Relaxed structures: Pm-3m KMgF3(100) on P-3m1 Ho2O2Se(0001)

5 cells of KMgF3(100) on 6 of Ho2O2Se(0001), with [010] along [11-20]; the film is strained by −0.3% and −4.1% in the plane and +1.6% along its normal. The learned potential PET-MAD placed the film on the substrate, for up to three pairs of terminations. DFT then relaxed up to 6 Å on each side of the interface, with the rest of the substrate held and the rest of the film rigid, and the same atoms of each slab alone.

The interface (75 F, 36 Ho, 25 K, 25 Mg, 36 O and 18 Se atoms), relaxed in r2SCAN+rVV10:
215
Lattice="3.7897 0 0 0 19.6917 0 0 0 53.76" pbc="T T F"
O 0 2.188 7.417
O 1.895 5.47 7.417
O 0 8.752 7.417
O 1.895 12.034 7.417
O 0 15.316 7.417
O 1.895 18.597 7.417
Ho 1.893 1.093 7.992
Ho 3.788 4.375 7.992
Ho 1.893 7.657 7.992
Ho 3.788 10.939 7.992
Ho 1.893 14.221 7.992
Ho 3.788 17.503 7.992
Se 3.789 0.002 9.992
Se 1.894 3.284 9.992
Se 3.789 6.566 9.992
Se 1.894 9.848 9.992
Se 3.789 13.13 9.992
Se 1.894 16.412 9.992
Ho 3.786 2.187 11.992
Ho 1.891 5.468 11.992
Ho 3.786 8.75 11.992
Ho 1.891 12.032 11.992
Ho 3.786 15.314 11.992
Ho 1.891 18.596 11.992
O 1.895 1.094 12.573
O 0 4.376 12.573
O 1.895 7.658 12.573
O 0 10.94 12.573
O 1.895 14.222 12.573
O 0 17.504 12.573
O 0 2.188 14.265
O 1.895 5.47 14.265
O 0 8.752 14.265
O 1.895 12.034 14.265
O 0 15.316 14.265
O 1.895 18.598 14.265
Ho 1.895 1.094 14.827
Ho 0 4.376 14.827
Ho 1.895 7.658 14.827
Ho 0 10.94 14.827
Ho 1.895 14.222 14.827
Ho 0 17.504 14.827
Se 0 0 16.791
Se 1.895 3.282 16.791
Se 0 6.564 16.791
Se 1.895 9.846 16.791
Se 0 13.128 16.791
Se 1.895 16.41 16.791
Ho 0 2.188 18.756
Ho 1.895 5.47 18.756
Ho 0 8.752 18.756
Ho 1.895 12.034 18.756
Ho 0 15.316 18.756
Ho 1.895 18.598 18.756
O 1.895 1.094 19.317
O 0 4.376 19.317
O 1.895 7.658 19.317
O 0 10.94 19.317
O 1.895 14.222 19.317
O 0 17.504 19.317
O 0 2.188 21.009
O 1.895 5.47 21.009
O 0 8.752 21.009
O 1.895 12.034 21.009
O 0 15.316 21.009
O 1.895 18.598 21.009
Ho 1.888 1.105 21.548
Ho 0.011 4.391 21.559
Ho 1.898 7.65 21.587
Ho 3.788 10.919 21.592
Ho 1.89 14.217 21.578
Ho 3.788 17.512 21.56
Se 1.954 3.24 23.416
Se 0.021 6.582 23.505
Se 3.736 19.68 23.523
Se 1.876 9.845 23.629
Se 3.771 13.146 23.619
Se 1.877 16.456 23.553
Ho 0.147 2.238 25.358
Ho 1.966 5.316 25.443
Ho 0.029 15.423 25.5
Ho 1.692 18.714 25.534
Ho 3.776 8.621 25.626
Ho 1.836 12.043 25.613
O 0.093 4.29 25.758
O 2.043 1.24 26.112
O 1.934 7.445 26.094
O 2.012 14.365 26.109
O 3.5 17.621 26.1
O 3.63 10.857 26.165
F 2.233 4.912 27.701
F 0.422 2.503 27.82
F 2.416 12.423 27.924
F 1.25 18.415 27.875
Mg 2.32 2.037 28.041
F 2.973 8.718 27.975
Mg 2.398 6.822 28.129
Mg 2.961 10.586 28.245
F 0.492 14.334 28.247
Mg 2.379 14.342 28.177
Mg 3.132 18.09 28.201
F 0.513 6.704 28.327
F 2.639 16.244 28.364
F 2.987 0.324 28.518
F 1.04 10.453 28.512
K 0.548 4.549 29.815
F 2.441 2.54 29.998
F 2.497 6.567 30.169
F 2.563 14.238 30.238
F 2.842 18.117 30.239
K 0.875 0.428 30.328
K 0.739 8.506 30.282
F 2.803 10.508 30.281
K 0.787 12.379 30.303
K 0.794 16.182 30.295
F 0.72 2.477 32.142
Mg 2.615 2.54 32.147
F 2.62 4.477 32.137
F 2.684 0.535 32.194
Mg 2.606 6.445 32.182
F 0.712 6.455 32.226
F 2.646 8.432 32.233
F 0.749 14.326 32.249
Mg 2.71 18.233 32.244
F 0.789 10.406 32.278
Mg 2.683 10.397 32.262
F 2.663 12.363 32.291
Mg 2.645 14.305 32.258
F 2.672 16.268 32.262
F 0.815 18.245 32.254
K 0.758 0.539 34.241
F 2.653 2.508 34.241
K 0.758 4.477 34.241
F 2.653 6.447 34.241
K 0.758 8.416 34.241
F 2.653 10.385 34.241
K 0.758 12.354 34.241
F 2.653 14.323 34.241
K 0.758 16.292 34.241
F 2.653 18.262 34.241
F 2.653 0.539 36.247
F 0.758 2.508 36.247
Mg 2.653 2.508 36.247
F 2.653 4.477 36.247
F 0.758 6.447 36.247
Mg 2.653 6.447 36.247
F 2.653 8.416 36.247
F 0.758 10.385 36.247
Mg 2.653 10.385 36.247
F 2.653 12.354 36.247
F 0.758 14.323 36.247
Mg 2.653 14.323 36.247
F 2.653 16.292 36.247
F 0.758 18.262 36.247
Mg 2.653 18.262 36.247
K 0.758 0.539 38.254
F 2.653 2.508 38.254
K 0.758 4.477 38.254
F 2.653 6.447 38.254
K 0.758 8.416 38.254
F 2.653 10.385 38.254
K 0.758 12.354 38.254
F 2.653 14.323 38.254
K 0.758 16.292 38.254
F 2.653 18.262 38.254
F 2.653 0.539 40.26
F 0.758 2.508 40.26
Mg 2.653 2.508 40.26
F 2.653 4.477 40.26
F 0.758 6.447 40.26
Mg 2.653 6.447 40.26
F 2.653 8.416 40.26
F 0.758 10.385 40.26
Mg 2.653 10.385 40.26
F 2.653 12.354 40.26
F 0.758 14.323 40.26
Mg 2.653 14.323 40.26
F 2.653 16.292 40.26
F 0.758 18.262 40.26
Mg 2.653 18.262 40.26
K 0.754 0.534 42.265
F 2.651 2.507 42.27
K 0.754 4.472 42.265
F 2.651 6.445 42.27
K 0.754 8.41 42.265
F 2.651 10.384 42.27
K 0.754 12.349 42.265
F 2.651 14.322 42.27
K 0.754 16.287 42.265
F 2.651 18.26 42.27
F 2.651 0.538 44.277
F 0.756 2.507 44.276
Mg 2.651 2.508 44.286
F 2.651 4.477 44.277
F 0.756 6.445 44.276
Mg 2.651 6.447 44.286
F 2.651 8.415 44.277
F 0.756 10.384 44.276
Mg 2.651 10.385 44.286
F 2.651 12.353 44.277
F 0.756 14.322 44.276
Mg 2.651 14.323 44.286
F 2.651 16.292 44.277
F 0.756 18.26 44.276
Mg 2.651 18.262 44.286
K 0.758 0.538 46.247
K 0.758 4.477 46.247
K 0.758 8.415 46.247
K 0.758 12.353 46.247
K 0.758 16.292 46.247
F 2.65 2.508 46.294
F 2.65 6.447 46.294
F 2.65 10.385 46.294
F 2.65 14.323 46.294
F 2.65 18.262 46.294

The strained slab of Pm-3m KMgF3(100) alone (75 F, 25 K and 25 Mg atoms), relaxed in r2SCAN+rVV10:
125
Lattice="3.7897 0 0 0 19.6917 0 0 0 32" pbc="T T F"
F 0.755 2.512 6.889
F 0.754 6.45 6.887
F 0.754 10.389 6.888
F 0.755 14.327 6.891
F 0.754 18.265 6.891
F 2.645 0.543 7.027
F 2.647 4.481 7.032
F 2.647 8.419 7.031
F 2.647 12.358 7.032
F 2.648 16.296 7.031
Mg 2.65 2.512 7.086
Mg 2.649 6.451 7.087
Mg 2.649 10.389 7.087
Mg 2.65 14.328 7.088
Mg 2.649 18.266 7.087
K 0.759 0.542 8.997
F 2.651 2.509 9.046
K 0.756 4.478 8.993
F 2.649 6.45 9.047
K 0.756 8.416 8.996
F 2.65 10.387 9.046
K 0.755 12.356 8.994
F 2.65 14.327 9.047
K 0.756 16.296 8.994
F 2.65 18.267 9.047
F 2.651 0.542 11.049
F 0.757 2.511 11.043
F 2.651 4.481 11.046
F 0.757 6.449 11.043
F 2.651 8.419 11.047
F 0.757 10.388 11.044
F 2.65 12.357 11.046
F 0.757 14.327 11.045
F 2.65 16.296 11.046
F 0.757 18.265 11.044
Mg 2.652 2.512 11.055
Mg 2.652 6.45 11.055
Mg 2.652 10.389 11.055
Mg 2.652 14.328 11.055
Mg 2.652 18.265 11.055
K 0.757 0.542 13.059
F 2.652 2.511 13.059
K 0.757 4.48 13.059
F 2.652 6.449 13.059
K 0.757 8.418 13.059
F 2.652 10.387 13.059
K 0.757 12.357 13.059
F 2.652 14.326 13.059
K 0.757 16.295 13.059
F 2.652 18.264 13.059
F 2.652 0.542 15.066
F 0.757 2.511 15.066
Mg 2.652 2.511 15.066
F 2.652 4.48 15.066
F 0.757 6.449 15.066
Mg 2.652 6.449 15.066
F 2.652 8.418 15.066
F 0.757 10.387 15.066
Mg 2.652 10.387 15.066
F 2.652 12.357 15.066
F 0.757 14.326 15.066
Mg 2.652 14.326 15.066
F 2.652 16.295 15.066
F 0.757 18.264 15.066
Mg 2.652 18.264 15.066
K 0.757 0.542 17.072
F 2.652 2.511 17.072
K 0.757 4.48 17.072
F 2.652 6.449 17.072
K 0.757 8.418 17.072
F 2.652 10.387 17.072
K 0.757 12.357 17.072
F 2.652 14.326 17.072
K 0.757 16.295 17.072
F 2.652 18.264 17.072
F 2.652 0.542 19.078
F 0.757 2.511 19.078
Mg 2.652 2.511 19.078
F 2.652 4.48 19.078
F 0.757 6.449 19.078
Mg 2.652 6.449 19.078
F 2.652 8.418 19.078
F 0.757 10.387 19.078
Mg 2.652 10.387 19.078
F 2.652 12.357 19.078
F 0.757 14.326 19.078
Mg 2.652 14.326 19.078
F 2.652 16.295 19.078
F 0.757 18.264 19.078
Mg 2.652 18.264 19.078
K 0.753 0.536 21.083
F 2.65 2.51 21.088
K 0.753 4.475 21.083
F 2.65 6.448 21.088
K 0.753 8.413 21.083
F 2.65 10.386 21.088
K 0.753 12.351 21.083
F 2.65 14.325 21.088
K 0.753 16.29 21.083
F 2.65 18.263 21.088
F 2.65 0.541 23.095
F 0.755 2.51 23.094
Mg 2.65 2.511 23.105
F 2.65 4.479 23.095
F 0.755 6.448 23.094
Mg 2.65 6.449 23.105
F 2.65 8.418 23.095
F 0.755 10.386 23.094
Mg 2.65 10.388 23.105
F 2.65 12.356 23.095
F 0.755 14.325 23.094
Mg 2.65 14.326 23.105
F 2.65 16.294 23.095
F 0.755 18.263 23.094
Mg 2.65 18.264 23.105
K 0.757 0.541 25.065
F 2.649 2.511 25.113
K 0.757 4.479 25.065
F 2.649 6.449 25.113
K 0.757 8.418 25.065
F 2.649 10.387 25.113
K 0.757 12.356 25.065
F 2.649 14.326 25.113
K 0.757 16.294 25.065
F 2.649 18.264 25.113

The interface (75 F, 36 Ho, 25 K, 25 Mg, 36 O and 18 Se atoms), relaxed in r2SCAN+rVV10:
215
Lattice="3.7897 0 0 0 19.6917 0 0 0 53.76" pbc="T T F"
O 0 2.188 7.091
O 1.895 5.47 7.091
O 0 8.752 7.091
O 1.895 12.034 7.091
O 0 15.316 7.091
O 1.895 18.597 7.091
Ho 1.893 1.093 7.666
Ho 3.788 4.375 7.666
Ho 1.893 7.657 7.666
Ho 3.788 10.939 7.666
Ho 1.893 14.221 7.666
Ho 3.788 17.503 7.666
Se 3.789 0.002 9.666
Se 1.894 3.284 9.666
Se 3.789 6.566 9.666
Se 1.894 9.848 9.666
Se 3.789 13.13 9.666
Se 1.894 16.412 9.666
Ho 3.786 2.187 11.666
Ho 1.891 5.468 11.666
Ho 3.786 8.75 11.666
Ho 1.891 12.032 11.666
Ho 3.786 15.314 11.666
Ho 1.891 18.596 11.666
O 1.895 1.094 12.248
O 0 4.376 12.248
O 1.895 7.658 12.248
O 0 10.94 12.248
O 1.895 14.222 12.248
O 0 17.504 12.248
O 0 2.188 13.939
O 1.895 5.47 13.939
O 0 8.752 13.939
O 1.895 12.034 13.939
O 0 15.316 13.939
O 1.895 18.598 13.939
Ho 1.895 1.094 14.501
Ho 0 4.376 14.501
Ho 1.895 7.658 14.501
Ho 0 10.94 14.501
Ho 1.895 14.222 14.501
Ho 0 17.504 14.501
Se 0 0 16.465
Se 1.895 3.282 16.465
Se 0 6.564 16.465
Se 1.895 9.846 16.465
Se 0 13.128 16.465
Se 1.895 16.41 16.465
Ho 0 2.188 18.43
Ho 1.895 5.47 18.43
Ho 0 8.752 18.43
Ho 1.895 12.034 18.43
Ho 0 15.316 18.43
Ho 1.895 18.598 18.43
O 1.895 1.094 18.992
O 0 4.376 18.992
O 1.895 7.658 18.992
O 0 10.94 18.992
O 1.895 14.222 18.992
O 0 17.504 18.992
O 0 2.188 20.683
O 1.895 5.47 20.683
O 0 8.752 20.683
O 1.895 12.034 20.683
O 0 15.316 20.683
O 1.895 18.598 20.683
Ho 1.895 1.095 21.206
Ho 0.001 4.388 21.223
Ho 1.895 7.673 21.245
Ho 0.001 10.935 21.28
Ho 1.896 14.218 21.259
Ho 0.001 17.488 21.256
Se 3.789 0.033 23.137
Se 1.898 3.256 23.122
Se 0.003 6.591 23.19
Se 0.007 13.159 23.249
Se 1.901 9.788 23.29
Se 1.9 16.398 23.293
Ho 1.892 5.413 24.992
Ho 1.886 18.691 25.028
Ho 0.012 2.203 25.052
Ho 1.9 12.021 25.116
Ho 0.041 8.655 25.48
Ho 0.041 15.409 25.511
O 3.775 4.344 25.613
O 1.912 1.181 25.696
O 1.938 7.48 25.823
O 3.786 10.9 25.823
O 1.938 14.202 25.839
O 3.78 17.733 25.779
F 0.13 15.762 27.789
F 0.122 8.473 27.924
K 2.072 10.382 28.331
K 2.134 18.195 28.311
F 0.199 0.432 28.433
K 2.088 2.372 28.401
K 2.114 6.283 28.357
F 0.232 4.323 28.491
F 0.187 12.254 28.503
K 2.058 14.05 28.462
F 2.078 8.312 30.177
F 2.082 16.153 30.165
F 0.198 6.374 30.33
Mg 0.183 8.314 30.312
F 0.198 18.062 30.292
Mg 0.202 0.399 30.38
Mg 0.209 4.35 30.414
F 0.185 10.241 30.392
Mg 0.187 12.215 30.432
Mg 0.187 16.128 30.39
F 2.096 0.342 30.457
F 0.204 2.366 30.477
F 2.104 4.384 30.501
F 2.082 12.213 30.521
F 0.186 14.207 30.469
F 0.199 0.353 32.414
K 2.097 2.377 32.41
F 0.203 4.381 32.429
K 2.092 6.316 32.395
F 0.191 8.287 32.361
K 2.086 10.241 32.409
F 0.192 12.212 32.44
K 2.087 14.165 32.437
F 0.193 16.175 32.38
K 2.091 18.149 32.403
Mg 0.197 0.404 34.421
F 2.091 0.404 34.421
F 0.197 2.373 34.421
Mg 0.197 4.342 34.421
F 2.091 4.342 34.421
F 0.197 6.312 34.421
Mg 0.197 8.281 34.421
F 2.091 8.281 34.421
F 0.197 10.25 34.421
Mg 0.197 12.219 34.421
F 2.091 12.219 34.421
F 0.197 14.188 34.421
Mg 0.197 16.157 34.421
F 2.091 16.157 34.421
F 0.197 18.127 34.421
F 0.197 0.404 36.428
K 2.091 2.373 36.428
F 0.197 4.342 36.428
K 2.091 6.312 36.428
F 0.197 8.281 36.428
K 2.091 10.25 36.428
F 0.197 12.219 36.428
K 2.091 14.188 36.428
F 0.197 16.157 36.428
K 2.091 18.127 36.428
Mg 0.197 0.404 38.434
F 2.091 0.404 38.434
F 0.197 2.373 38.434
Mg 0.197 4.342 38.434
F 2.091 4.342 38.434
F 0.197 6.312 38.434
Mg 0.197 8.281 38.434
F 2.091 8.281 38.434
F 0.197 10.25 38.434
Mg 0.197 12.219 38.434
F 2.091 12.219 38.434
F 0.197 14.188 38.434
Mg 0.197 16.157 38.434
F 2.091 16.157 38.434
F 0.197 18.127 38.434
F 0.197 0.404 40.44
K 2.091 2.373 40.44
F 0.197 4.342 40.44
K 2.091 6.312 40.44
F 0.197 8.281 40.44
K 2.091 10.25 40.44
F 0.197 12.219 40.44
K 2.091 14.188 40.44
F 0.197 16.157 40.44
K 2.091 18.127 40.44
Mg 0.197 0.406 42.444
Mg 0.197 4.344 42.444
Mg 0.197 8.283 42.444
Mg 0.197 12.221 42.444
Mg 0.197 16.159 42.444
F 2.091 0.404 42.453
F 0.194 2.374 42.452
F 2.091 4.343 42.453
F 0.194 6.313 42.452
F 2.091 8.281 42.453
F 0.194 10.251 42.452
F 2.091 12.219 42.453
F 0.194 14.189 42.452
F 2.091 16.158 42.453
F 0.194 18.128 42.452
F 0.195 0.404 44.452
K 2.089 2.372 44.499
F 0.195 4.342 44.452
K 2.089 6.31 44.499
F 0.195 8.28 44.452
K 2.089 10.249 44.499
F 0.195 12.219 44.452
K 2.089 14.187 44.499
F 0.195 16.157 44.452
K 2.089 18.125 44.499
Mg 0.193 0.406 46.41
Mg 0.193 4.344 46.41
Mg 0.193 8.282 46.41
Mg 0.193 12.22 46.41
Mg 0.193 16.159 46.41
F 0.189 2.374 46.457
F 0.189 6.312 46.457
F 0.189 10.251 46.457
F 0.189 14.189 46.457
F 0.189 18.127 46.457
F 2.089 0.404 46.61
F 2.089 4.342 46.61
F 2.089 8.28 46.61
F 2.089 12.219 46.61
F 2.089 16.157 46.61

The strained slab of Pm-3m KMgF3(100) alone (75 F, 25 K and 25 Mg atoms), relaxed in r2SCAN+rVV10:
125
Lattice="3.7897 0 0 0 19.6917 0 0 0 32" pbc="T T F"
F 0.213 0.408 6.889
K 2.108 2.376 6.941
F 0.213 4.346 6.889
K 2.108 6.315 6.941
F 0.213 8.284 6.889
K 2.108 10.253 6.941
F 0.213 12.223 6.889
K 2.108 14.191 6.941
F 0.213 16.161 6.889
K 2.108 18.13 6.941
Mg 0.213 0.408 8.887
F 2.108 0.407 8.91
F 0.213 2.377 8.904
Mg 0.213 4.346 8.887
F 2.108 4.346 8.91
F 0.213 6.315 8.904
Mg 0.213 8.284 8.887
F 2.108 8.284 8.91
F 0.213 10.254 8.904
Mg 0.213 12.223 8.887
F 2.108 12.223 8.91
F 0.213 14.192 8.904
Mg 0.213 16.161 8.887
F 2.108 16.161 8.91
F 0.213 18.13 8.904
F 0.213 0.408 10.91
K 2.109 2.377 10.917
F 0.213 4.346 10.91
K 2.109 6.315 10.917
F 0.213 8.285 10.91
K 2.109 10.253 10.917
F 0.213 12.223 10.91
K 2.109 14.192 10.917
F 0.213 16.161 10.91
K 2.109 18.13 10.917
Mg 0.214 0.408 12.923
F 2.109 0.408 12.923
F 0.214 2.377 12.923
Mg 0.214 4.346 12.923
F 2.109 4.346 12.923
F 0.214 6.316 12.923
Mg 0.214 8.285 12.923
F 2.109 8.285 12.923
F 0.214 10.254 12.923
Mg 0.214 12.223 12.923
F 2.109 12.223 12.923
F 0.214 14.192 12.923
Mg 0.214 16.162 12.923
F 2.109 16.162 12.923
F 0.214 18.131 12.923
F 0.214 0.408 14.929
K 2.109 2.377 14.929
F 0.214 4.346 14.929
K 2.109 6.316 14.929
F 0.214 8.285 14.929
K 2.109 10.254 14.929
F 0.214 12.223 14.929
K 2.109 14.192 14.929
F 0.214 16.162 14.929
K 2.109 18.131 14.929
Mg 0.214 0.408 16.935
F 2.109 0.408 16.935
F 0.214 2.377 16.935
Mg 0.214 4.346 16.935
F 2.109 4.346 16.935
F 0.214 6.316 16.935
Mg 0.214 8.285 16.935
F 2.109 8.285 16.935
F 0.214 10.254 16.935
Mg 0.214 12.223 16.935
F 2.109 12.223 16.935
F 0.214 14.192 16.935
Mg 0.214 16.162 16.935
F 2.109 16.162 16.935
F 0.214 18.131 16.935
F 0.214 0.408 18.941
K 2.109 2.377 18.941
F 0.214 4.346 18.941
K 2.109 6.316 18.941
F 0.214 8.285 18.941
K 2.109 10.254 18.941
F 0.214 12.223 18.941
K 2.109 14.192 18.941
F 0.214 16.162 18.941
K 2.109 18.131 18.941
Mg 0.214 0.41 20.946
Mg 0.214 4.348 20.946
Mg 0.214 8.287 20.946
Mg 0.214 12.225 20.946
Mg 0.214 16.163 20.946
F 2.108 0.408 20.955
F 0.211 2.378 20.953
F 2.108 4.347 20.955
F 0.211 6.317 20.953
F 2.108 8.285 20.955
F 0.211 10.255 20.953
F 2.108 12.224 20.955
F 0.211 14.193 20.953
F 2.108 16.162 20.955
F 0.211 18.132 20.953
F 0.212 0.408 22.954
K 2.106 2.376 23
F 0.212 4.346 22.954
K 2.106 6.314 23
F 0.212 8.285 22.954
K 2.106 10.253 23
F 0.212 12.223 22.954
K 2.106 14.191 23
F 0.212 16.161 22.954
K 2.106 18.13 23
Mg 0.211 0.41 24.911
Mg 0.211 4.348 24.911
Mg 0.211 8.286 24.911
Mg 0.211 12.225 24.911
Mg 0.211 16.163 24.911
F 0.206 2.378 24.959
F 0.206 6.316 24.959
F 0.206 10.255 24.959
F 0.206 14.193 24.959
F 0.206 18.131 24.959
F 2.106 0.408 25.112
F 2.106 4.346 25.112
F 2.106 8.284 25.112
F 2.106 12.223 25.112
F 2.106 16.161 25.112
